Relaxed structures from a DFT study of these cases:
- an inhibitor layer of trimethoxy(propyl)silane (bound by Si(nPr)(OMe)3 + H* → SiC5H13O2* + CH4O) on amorphous HfO2 with 6.7 OH per nm²
- a full inhibitor layer of trimethoxy(propyl)silane (bound by Si(nPr)(OMe)3 + H* → SiC5H13O2* + CH4O) on amorphous HfO2 with 6.7 OH per nm²

They can include metastable forms and reference structures, such as a clean host or a free molecule. Learned potentials proposed many of the starting structures, and made any amorphous part.

A slab (C10H38Hf28O67Si2), relaxed in r2SCAN+rVV10 with the first 49 atoms held:
145
Lattice="11.0452 0 0 -0.3012 10.8186 0 0 0 32.5" pbc="T T F"
H 3.936 6.808 6
O 4.147 7.473 6.655
H 0.503 1.544 7.021
H 2.618 3.776 7.005
O 1.034 0.885 7.479
O 1.971 3.436 7.627
H 6.892 8.544 7.691
O 1.544 9.102 7.869
O 9.528 8.735 8.066
Hf 3.057 7.979 8.209
H 4.377 10.627 8.22
O 2.018 6.307 8.3
O 4.565 9.685 8.312
O 6.901 8.257 8.61
Hf -0.088 9.996 8.559
O 10.165 4.413 8.75
Hf 2.333 1.742 8.914
O 4.261 1.958 8.916
Hf 1.026 4.792 8.981
H 6.879 6.044 8.958
O 9.872 0.572 9.287
O 6.962 5.309 9.578
O 7.571 2.533 9.751
Hf 8.725 8.243 9.782
O 1.72 0.124 9.932
Hf 5.617 9.168 10.042
O 1.548 3.061 10.13
Hf 8.717 4.309 10.109
O 3.958 7.954 10.117
Hf 5.618 2.347 10.356
O 9.403 6.454 10.389
O 10.53 9.066 10.431
O 5.564 0.263 10.567
Hf 8.797 1.012 10.78
O 7.66 9.826 10.836
O 0.983 5.385 10.872
O 5.046 4.194 10.951
O 6.887 7.56 10.973
O 9.74 2.813 11.216
Hf 6.206 5.764 11.69
O 1.466 8.172 11.661
Hf 0.733 10.249 11.7
Hf -0.152 6.857 11.828
Hf 0.517 3.438 11.92
O 7.726 4.499 11.956
O 4.279 2.079 12.061
O 6.846 1.814 12.203
Hf 3.387 7.977 12.179
O 5.192 9.052 12.168
O 9.959 0.163 12.267
O 0.983 1.475 12.341
O 4.175 6.116 12.33
Hf 5.159 0.307 12.647
O 10.291 5.029 12.587
O 2.808 10.176 12.557
Hf 4.009 4.005 12.744
Hf 7.386 8.691 12.746
O 9.413 8.102 12.768
O 2.084 3.838 13.169
O 6.788 6.867 13.483
O 6.68 10.454 13.492
Hf 7.467 3.13 13.63
O 5.749 4.23 13.601
O 0.461 9.911 13.724
O 0.393 6.859 13.893
Hf 10.795 1.071 13.993
O 8.861 1.733 14.244
O -0.07 3.155 14.247
O 3.021 8.111 14.238
O 4.41 0.263 14.54
Hf 10.204 5.144 14.568
Hf 10.163 8.601 14.722
Hf 2.27 10.095 14.722
O 8.28 4.67 14.825
H 5.76 4.963 14.822
O 7.973 8.786 14.826
O 3.187 5.166 14.984
Hf 7.924 0.137 15.129
O 1.573 1.22 15.091
O 6.576 1.871 15.153
Hf 1.871 3.323 15.188
O 3.878 2.831 15.409
Hf 1.92 6.797 15.351
Hf 7.39 6.759 15.444
O 9.648 10.531 15.404
O 9.451 6.858 15.568
O 5.825 5.413 15.743
O 0.727 5.062 15.832
O 0.969 8.58 15.846
Hf 4.979 1.301 16.203
O 6.259 7.99 16.631
Hf 4.207 4.697 16.749
O 3.062 10.477 16.671
O 6.277 10.631 16.667
H 6.167 9.635 16.781
O 2.98 6.486 17.149
H 5.619 7.54 17.196
O 2.352 3.668 17.292
H 8.153 3.418 17.418
O 5.191 2.975 17.509
H 0.147 10.348 17.491
H 1.687 4.286 17.619
H 9.893 5.498 17.624
O 7.869 5.97 17.735
H 3.251 7.208 17.737
C 9.217 6.096 18.233
H 9.53 7.139 18.177
H 5.747 3.118 18.29
O 5.246 5.588 18.331
Si 3.029 10.311 18.262
O 4.585 0.552 18.547
H 7.863 2.071 18.543
C 8.124 3.129 18.474
C 0.203 10.211 18.573
O 3.471 8.789 18.723
H 0.254 9.127 18.725
H 9.087 10.314 18.779
H 1.73 1.144 18.915
H 9.111 3.27 18.922
Si 6.735 5.463 18.88
C 1.782 0.062 19.1
H 10.221 1.028 19.054
O 7.144 3.88 19.196
C 9.983 10.767 19.214
H 6.411 0.026 19.337
H 9.272 5.756 19.271
H 7.78 8.239 19.546
C 5.505 0.563 19.628
H 6.042 8.265 19.648
H 5.752 1.598 19.874
H 3.61 7.208 20.006
C 3.188 8.214 20
C 6.943 7.974 20.2
H 2.109 8.156 20.171
H 1.561 10.764 20.189
H 9.962 10.591 20.293
C 6.937 6.458 20.438
H 5.075 0.09 20.514
H 3.648 8.792 20.806
H 7.839 6.164 20.985
H 6.098 6.19 21.093
H 7.101 9.842 21.313
C 7.041 8.767 21.497
H 7.93 8.479 22.063
H 6.173 8.581 22.137
